Relaxed structures from a DFT study of interstitial Cu at the As core of the 90° Shockley partial in GaAs (F-43m)

They can include metastable forms and reference structures, such as a clean host or a free molecule. Learned potentials proposed many of the starting structures, and made any amorphous part.

The defect in the dipole's cell (As288CuGa288, net moment 1 μB), relaxed in r2SCAN:
577
Lattice="19.6274 -19.6999 0.0151 21.968 19.6999 -0.0305 0 0 16.0337" pbc="T T T"
As 20.442 -16.829 0.014
Ga 22.732 -16.001 0.014
As 15.698 -13.516 0.01
As 22.626 -13.545 0.009
Ga 18.02 -12.699 0.014
As 10.981 -10.244 0.023
As 17.976 -10.242 0.009
Ga 20.296 -9.431 0.006
As 20.322 -6.973 0.004
Ga 22.638 -6.154 -0.002
Ga 29.473 -6.245 0.008
Ga 8.595 -6.116 0.021
Ga 15.704 -6.136 0
As 8.505 -3.661 0.021
As 36.187 -3.728 0.032
Ga 3.814 -2.869 0.02
Ga 18.188 -2.866 -0.002
As 18.531 -0.422 -0.003
Ga 1.126 0.413 0.025
As 21.142 2.872 -0.007
Ga 30.605 3.589 0.038
Ga 23.474 3.705 -0.011
Ga 16.643 3.754 -0.003
As 30.61 6.083 0.035
As 16.712 6.19 0.003
As 23.584 6.16 -0.004
Ga 19.003 6.998 -0.004
Ga 25.914 6.972 0.001
As 19.02 9.446 0.003
As 25.948 9.433 0
Ga 14.427 10.216 0.022
Ga 21.319 10.266 -0.005
Ga 28.273 10.256 0.012
As 21.279 12.72 -0.006
As 28.247 12.721 -0.002
Ga 16.663 13.514 0.011
Ga 23.583 13.541 -0.008
As 23.476 15.996 -0.015
Ga 18.831 16.811 -0.003
Ga 31.773 -3.042 0.137
As 3.462 -0.418 0.082
Ga 7.915 0.396 0.06
As 14.392 12.657 0.062
Ga 13.889 0.62 0.268
As 32.202 -0.689 0.515
Ga 11.647 0.609 1.304
Ga 12.178 -6.049 1.946
As 12.241 -3.568 1.854
As 28.686 -0.516 1.945
As 34.645 -0.486 1.886
Ga 24.322 0.421 1.925
As 10.974 2.931 1.896
Ga 8.709 7.008 1.944
As 17.003 -16.822 2.004
Ga 19.307 -15.985 2.022
As 19.179 -13.533 2.017
As 26.051 -13.51 1.989
Ga 14.517 -12.709 2.021
Ga 21.485 -12.717 2.013
As 21.439 -10.264 2.008
As 28.308 -10.262 1.985
As 14.479 -10.238 2.013
Ga 30.617 -9.509 1.998
Ga 9.813 -9.387 2.033
Ga 16.816 -9.42 2.017
Ga 23.74 -9.441 2.006
As 30.601 -7.083 2
As 16.843 -6.956 2.02
As 23.756 -6.991 2.003
As 9.828 -6.897 2.02
Ga 26.058 -6.192 1.996
Ga 19.179 -6.148 2.011
As 5.027 -3.673 2.032
As 19.302 -3.689 2.014
As 26.133 -3.739 1.992
Ga 28.432 -2.969 1.998
Ga 21.638 -2.857 1.997
Ga 14.683 -2.808 1.978
As 21.966 -0.409 1.979
Ga 17.499 0.413 2.027
Ga 39.31 0.424 1.975
As 4.246 2.868 2.004
As 17.718 2.871 2.001
As 24.639 2.868 1.982
Ga 20.019 3.702 2
Ga 27.014 3.661 1.993
Ga 6.5 3.75 1.963
Ga 13.216 3.821 1.967
Ga 34.405 3.761 1.968
As 27.091 6.131 1.998
As 13.273 6.239 1.998
As 20.128 6.158 2
As 34.117 6.171 2.007
Ga 29.438 6.935 2.04
Ga 15.575 6.99 2.007
Ga 22.436 6.988 2
As 15.58 9.427 2.02
As 22.471 9.445 2.002
As 29.464 9.423 2.015
Ga 17.866 10.254 2.006
Ga 24.786 10.27 2.002
As 17.825 12.704 2.007
As 24.761 12.73 2
Ga 20.115 13.525 1.999
Ga 27.079 13.567 2.005
As 20.008 15.977 1.987
Ga 22.29 16.812 1.987
As 21.989 19.271 1.989
Ga 32.879 -6.269 2.101
Ga 35.048 -2.943 2.058
Ga 7.347 -2.793 2.068
As 15.21 -0.399 2.058
Ga 4.659 0.421 2.071
As 31.663 2.688 2.141
As 32.81 -3.833 2.186
As 7.04 -0.34 2.206
Ga 30.941 0.31 2.343
Cu 33.701 1.564 2.709
As 11.757 -0.362 3.632
Ga 11.192 -2.75 3.914
Ga 27.612 0.391 3.916
Ga 35.911 0.359 3.917
Ga 9.864 3.8 3.925
As 9.852 6.231 3.94
As 20.45 -16.826 4.028
Ga 22.742 -15.998 4.027
As 15.691 -13.542 4.026
As 22.625 -13.547 4.017
Ga 18.016 -12.715 4.021
Ga 24.916 -12.726 4.008
As 10.98 -10.254 4.033
As 17.976 -10.257 4.017
As 24.866 -10.28 4.007
Ga 27.161 -9.484 3.994
Ga 13.307 -9.382 4.013
Ga 20.295 -9.441 4.013
As 27.153 -7.052 4
As 20.323 -6.984 4.01
As 13.323 -6.896 3.986
Ga 29.461 -6.34 4.003
Ga 22.635 -6.157 4.006
Ga 15.68 -6.106 4.023
Ga 8.672 -6.001 4.031
As 29.446 -3.928 3.989
As 22.746 -3.702 4.001
As 36.235 -3.736 4.034
As 15.775 -3.641 4.03
As 8.701 -3.495 4.035
Ga 3.788 -2.881 4.026
Ga 25.058 -2.884 3.995
Ga 18.157 -2.847 4.015
As 3.458 -0.425 4.025
As 25.317 -0.43 3.977
As 38.249 -0.433 3.989
Ga 1.144 0.418 4.008
Ga 14.055 0.396 4.045
Ga 20.865 0.423 4.017
As 28.136 2.814 4.026
As 14.288 2.87 3.954
As 21.154 2.874 3.999
As 7.58 2.996 3.992
Ga 16.582 3.686 3.998
Ga 23.486 3.702 3.99
Ga 37.828 3.702 3.986
As 16.682 6.142 4.007
As 23.596 6.164 3.998
Ga 12.141 7.018 4
Ga 18.98 6.968 4.003
Ga 25.926 6.985 3.999
Ga 32.925 6.957 4.045
As 12.132 9.445 4.005
As 19.008 9.422 4.005
As 25.97 9.455 4.001
Ga 14.438 10.209 4.029
Ga 21.307 10.252 4.006
Ga 28.3 10.297 4.011
As 21.271 12.707 4.004
As 28.307 12.782 4.003
Ga 16.684 13.506 4.017
Ga 23.573 13.53 4.002
As 23.459 15.984 3.996
Ga 18.876 16.807 3.997
As 18.518 -0.404 4.072
As 35.462 2.854 4.058
Ga 30.562 3.572 4.142
As 30.597 6.071 4.067
As 14.418 12.642 4.061
Ga 31.656 -3.044 4.213
Ga 8.077 0.607 4.292
As 31.154 -0.642 4.71
Ga 10.315 0.598 5.329
As 28.858 -0.629 5.75
As 34.829 -0.463 5.927
As 10.947 2.921 5.906
As 16.988 -16.825 6.044
Ga 19.297 -15.991 6.035
As 19.174 -13.537 6.03
As 26.05 -13.507 6.026
Ga 14.518 -12.697 6.029
Ga 21.482 -12.721 6.024
As 21.436 -10.266 6.02
As 28.312 -10.262 5.998
As 14.488 -10.231 6.011
Ga 30.613 -9.483 6.025
Ga 9.813 -9.387 6.036
Ga 16.82 -9.421 6.019
Ga 23.737 -9.445 6.009
As 30.605 -7.054 6.029
As 16.852 -6.963 6.011
As 23.753 -6.995 6.01
As 9.826 -6.899 6.033
Ga 19.185 -6.151 6.013
Ga 26.058 -6.206 6.005
Ga 12.174 -6.049 6.011
As 26.121 -3.76 6.004
As 5.002 -3.703 6.022
As 19.308 -3.696 6.007
As 12.227 -3.564 6.007
Ga 28.42 -3.03 5.974
Ga 21.641 -2.865 6.007
Ga 35.086 -2.929 6.029
Ga 7.308 -2.813 6.019
As 21.968 -0.417 6.016
Ga 24.28 0.437 5.996
Ga 39.342 0.425 6
As 4.242 2.874 6.02
As 17.696 2.867 6.008
As 24.612 2.881 6.006
Ga 13.236 3.713 5.968
Ga 20.012 3.691 6.001
Ga 26.967 3.697 5.999
Ga 6.506 3.753 6.022
As 13.261 6.162 5.987
As 20.122 6.151 6.007
As 27.075 6.157 6.011
As 34.159 6.167 6.029
Ga 8.715 7 5.962
Ga 15.556 6.964 6.012
Ga 22.434 6.977 6.003
Ga 29.421 6.964 6.042
As 15.573 9.407 6.029
As 22.468 9.435 6.008
As 29.457 9.443 6.021
Ga 17.866 10.232 6.009
Ga 24.783 10.255 6.006
As 17.835 12.68 6.009
As 24.751 12.713 6.005
Ga 20.12 13.524 6.012
Ga 27.066 13.544 6.001
As 20.016 15.979 6.009
Ga 22.3 16.818 6.007
As 22.041 19.282 6.006
Ga 32.9 -6.282 6.08
As 32.87 -3.849 6.142
Ga 14.638 -2.779 6.056
As 6.758 -0.403 6.098
Ga 4.479 0.411 6.064
Ga 17.322 0.422 6.069
As 31.916 2.813 6.146
Ga 34.23 3.71 6.064
As 14.93 -0.33 6.196
Ga 32.575 0.426 6.396
As 10.204 -0.389 7.638
Ga 10.814 -2.775 7.915
As 25.489 -0.423 7.926
Ga 27.879 0.413 7.871
Ga 35.935 0.384 7.911
Ga 9.879 3.768 7.925
As 20.448 -16.827 8.043
Ga 22.737 -15.996 8.036
As 15.687 -13.527 8.036
As 22.632 -13.539 8.028
Ga 18.01 -12.707 8.034
Ga 24.914 -12.68 8.018
As 10.979 -10.245 8.043
As 17.972 -10.248 8.028
As 24.882 -10.237 8.015
Ga 13.314 -9.412 8.019
Ga 20.293 -9.433 8.024
Ga 27.186 -9.44 8.002
As 20.322 -6.975 8.022
As 27.201 -6.993 8.01
As 13.353 -6.941 7.993
Ga 22.639 -6.153 8.016
Ga 29.505 -6.205 8.026
Ga 8.593 -6.114 8.038
Ga 15.701 -6.137 8.018
As 36.227 -3.788 8.016
As 8.503 -3.659 8.039
As 15.827 -3.682 8.012
As 22.756 -3.693 8.012
As 29.56 -3.749 8.014
Ga 3.817 -2.871 8.043
Ga 18.184 -2.866 8.016
Ga 25.074 -2.866 8
As 18.526 -0.422 8.016
As 38.238 -0.435 7.992
Ga 20.843 0.426 8
As 35.453 2.827 8.03
As 7.637 2.876 8.001
As 21.137 2.875 8.012
As 28.182 2.853 7.974
As 14.363 3 8.005
Ga 23.468 3.709 8.008
Ga 37.764 3.716 8.017
Ga 16.643 3.754 8.013
As 30.602 6.103 8.043
As 9.846 6.202 7.96
As 16.712 6.189 8.017
As 23.58 6.164 8.014
Ga 12.143 6.978 7.989
Ga 19.003 6.998 8.013
Ga 25.91 6.975 8.018
Ga 32.934 6.968 8.029
As 12.136 9.408 7.998
As 19.02 9.446 8.019
As 25.946 9.435 8.018
Ga 14.43 10.206 8.035
Ga 21.32 10.263 8.015
Ga 28.271 10.258 8.027
As 21.281 12.717 8.017
As 28.246 12.722 8.014
Ga 16.686 13.47 8.012
Ga 23.585 13.539 8.014
As 23.479 15.993 8.012
Ga 18.852 16.798 8.01
As 3.476 -0.419 8.115
Ga 1.147 0.416 8.074
Ga 7.915 0.395 8.079
Ga 30.585 3.616 8.093
As 14.403 12.645 8.073
Ga 31.872 -3.02 8.202
Ga 13.889 0.619 8.284
As 32.435 -0.629 8.692
Ga 11.647 0.608 9.32
As 34.707 -0.61 9.78
As 12.24 -3.567 9.87
As 28.767 -0.478 9.932
Ga 24.32 0.425 9.942
As 10.975 2.929 9.912
As 16.991 -16.816 10.037
Ga 19.296 -15.984 10.041
As 19.177 -13.532 10.034
As 26.052 -13.509 10.006
Ga 14.474 -12.739 10.038
Ga 21.484 -12.715 10.029
As 14.468 -10.258 10.029
As 21.442 -10.26 10.024
As 28.308 -10.262 10.001
Ga 30.617 -9.513 10.012
Ga 9.814 -9.382 10.05
Ga 16.803 -9.43 10.033
Ga 23.744 -9.435 10.021
As 30.604 -7.087 10.015
As 16.838 -6.963 10.036
As 23.766 -6.983 10.018
As 9.827 -6.893 10.037
Ga 19.175 -6.151 10.027
Ga 26.071 -6.177 10.01
Ga 12.177 -6.047 9.962
As 19.299 -3.691 10.03
As 26.158 -3.72 10.003
Ga 35.101 -3.028 10.033
Ga 21.634 -2.857 10.012
Ga 28.462 -2.937 10.01
Ga 14.682 -2.807 9.996
As 21.965 -0.408 9.996
Ga 17.497 0.415 10.046
Ga 39.276 0.428 10.015
As 4.251 2.868 10.023
As 17.716 2.873 10.019
As 24.635 2.872 9.999
Ga 34.154 3.575 10.024
Ga 20.017 3.706 10.02
Ga 27.008 3.665 10.008
Ga 6.503 3.751 9.98
Ga 13.216 3.819 9.984
As 27.088 6.135 10.015
As 34.103 6.077 10.016
As 13.274 6.237 10.014
As 20.126 6.162 10.02
Ga 8.71 7.007 9.96
Ga 15.577 6.986 10.022
Ga 22.435 6.989 10.02
As 15.582 9.42 10.036
As 22.47 9.446 10.023
As 29.462 9.432 10.031
Ga 17.868 10.248 10.027
Ga 24.786 10.269 10.022
As 17.826 12.696 10.032
As 24.761 12.729 10.022
Ga 20.113 13.525 10.021
Ga 27.08 13.564 10.025
As 20.002 15.978 10.017
Ga 22.284 16.814 10.011
As 21.964 19.272 10.019
Ga 32.889 -6.308 10.118
As 5.028 -3.675 10.055
Ga 7.348 -2.794 10.088
As 15.209 -0.398 10.076
Ga 4.667 0.421 10.099
As 31.706 2.767 10.136
Ga 29.434 6.946 10.052
As 32.852 -3.879 10.225
As 7.046 -0.341 10.228
Ga 31.017 0.386 10.4
As 11.758 -0.362 11.65
Ga 11.193 -2.749 11.932
Ga 27.644 0.392 11.907
Ga 35.685 0.409 11.941
Ga 9.865 3.798 11.942
As 20.454 -16.827 12.039
Ga 22.744 -15.997 12.041
As 15.682 -13.54 12.035
As 22.625 -13.547 12.033
Ga 18.007 -12.716 12.035
Ga 24.916 -12.725 12.024
As 10.981 -10.256 12.045
As 17.973 -10.258 12.031
As 24.866 -10.28 12.022
Ga 27.161 -9.484 12.01
Ga 13.305 -9.382 12.023
Ga 20.293 -9.44 12.027
As 27.153 -7.051 12.014
As 20.324 -6.984 12.024
As 13.323 -6.895 12.001
Ga 29.461 -6.344 12.017
Ga 22.636 -6.155 12.018
Ga 15.68 -6.106 12.038
Ga 8.673 -6 12.048
As 29.45 -3.93 11.997
As 22.75 -3.7 12.011
As 15.775 -3.64 12.046
Ga 3.784 -2.881 12.045
Ga 25.062 -2.879 12.001
Ga 18.156 -2.846 12.031
As 3.448 -0.426 12.044
As 25.34 -0.425 11.979
As 38.072 -0.427 11.956
Ga 1.129 0.416 12.029
Ga 20.865 0.423 12.034
As 28.149 2.82 12.033
As 14.288 2.87 11.972
As 21.154 2.875 12.017
As 35.422 2.858 12.009
As 7.582 2.994 12.009
Ga 16.581 3.687 12.017
Ga 23.487 3.702 12.01
Ga 37.76 3.703 11.997
As 16.682 6.143 12.027
As 9.851 6.229 11.956
As 23.597 6.164 12.017
Ga 12.14 7.013 12.016
Ga 18.978 6.972 12.025
Ga 25.928 6.984 12.018
Ga 32.938 6.953 12.022
As 12.13 9.439 12.02
As 19.005 9.427 12.031
As 25.971 9.453 12.021
Ga 14.439 10.192 12.047
Ga 21.305 10.254 12.026
Ga 28.301 10.296 12.03
As 21.266 12.709 12.027
As 28.308 12.78 12.022
Ga 16.678 13.496 12.043
Ga 23.569 13.531 12.022
As 23.454 15.985 12.017
Ga 18.839 16.819 12.012
As 36.217 -3.752 12.07
As 8.702 -3.495 12.053
As 18.518 -0.403 12.089
Ga 14.055 0.397 12.063
Ga 30.565 3.616 12.125
As 30.596 6.1 12.081
As 14.419 12.619 12.084
Ga 31.662 -3.058 12.219
Ga 8.082 0.606 12.312
As 31.139 -0.65 12.685
Ga 10.318 0.599 13.348
As 28.856 -0.641 13.756
As 10.947 2.922 13.924
As 16.985 -16.823 14.024
Ga 19.294 -15.995 14.038
As 19.17 -13.54 14.041
As 26.048 -13.509 14.042
Ga 14.518 -12.692 14.036
Ga 21.478 -12.724 14.038
As 21.433 -10.268 14.034
As 28.307 -10.268 14.014
As 14.488 -10.228 14.024
Ga 30.609 -9.491 14.039
Ga 9.815 -9.388 14.047
Ga 16.821 -9.419 14.033
Ga 23.734 -9.448 14.024
As 30.595 -7.065 14.045
As 16.854 -6.961 14.026
As 23.748 -6.998 14.024
As 9.828 -6.9 14.049
Ga 19.187 -6.15 14.028
Ga 26.052 -6.211 14.019
Ga 12.175 -6.049 14.026
As 26.108 -3.764 14.011
As 5.003 -3.704 14.038
As 19.311 -3.696 14.022
As 12.229 -3.564 14.024
Ga 28.407 -3.044 13.98
Ga 21.645 -2.864 14.019
Ga 7.308 -2.814 14.035
As 34.748 -0.451 13.996
As 21.978 -0.417 14.027
Ga 24.295 0.434 14.003
Ga 39.241 0.416 13.976
As 4.242 2.873 14.034
As 17.696 2.868 14.026
As 24.622 2.878 14.021
Ga 13.236 3.715 13.986
Ga 20.013 3.691 14.019
Ga 26.981 3.689 14.014
Ga 34.237 3.705 14.032
Ga 6.506 3.752 14.037
As 13.26 6.164 14.005
As 20.122 6.151 14.025
As 27.08 6.152 14.03
As 34.161 6.164 14.022
Ga 8.713 6.996 13.977
Ga 15.556 6.964 14.032
Ga 22.434 6.976 14.021
As 22.468 9.434 14.025
As 29.459 9.441 14.043
Ga 17.86 10.243 14.036
Ga 24.783 10.254 14.024
As 17.821 12.696 14.047
As 24.751 12.713 14.021
Ga 20.107 13.536 14.028
Ga 27.067 13.542 14.019
As 19.994 15.993 14.024
Ga 22.281 16.824 14.02
As 21.972 19.284 13.999
Ga 32.89 -6.296 14.092
Ga 35.047 -2.913 14.056
Ga 14.639 -2.778 14.073
As 6.758 -0.404 14.114
Ga 4.481 0.41 14.076
Ga 17.323 0.422 14.086
As 31.917 2.822 14.124
Ga 29.424 6.961 14.066
As 15.572 9.407 14.053
As 32.847 -3.87 14.155
As 14.93 -0.329 14.214
Ga 32.467 0.424 14.4
As 10.204 -0.389 15.656
Ga 10.815 -2.776 15.932
As 25.49 -0.428 15.941
Ga 27.885 0.398 15.889
Ga 9.879 3.77 15.943
Ga 24.908 -12.689 16.034
As 24.87 -10.249 16.031
Ga 27.173 -9.459 16.018
Ga 13.318 -9.41 16.031
As 27.174 -7.019 16.026
As 13.355 -6.939 16.009
As 29.492 -3.808 16.025
As 15.829 -3.681 16.028
As 22.754 -3.694 16.027
Ga 25.072 -2.87 16.015
As 38.201 -0.427 16.013
Ga 20.85 0.423 16.013
Ga 35.883 0.382 16
As 28.194 2.84 15.995
As 7.636 2.876 16.018
As 35.502 2.856 15.992
As 14.363 3.001 16.023
Ga 37.809 3.73 16.003
As 9.845 6.203 15.977
Ga 12.142 6.981 16.007
Ga 32.932 6.971 16.01
As 12.134 9.412 16.016
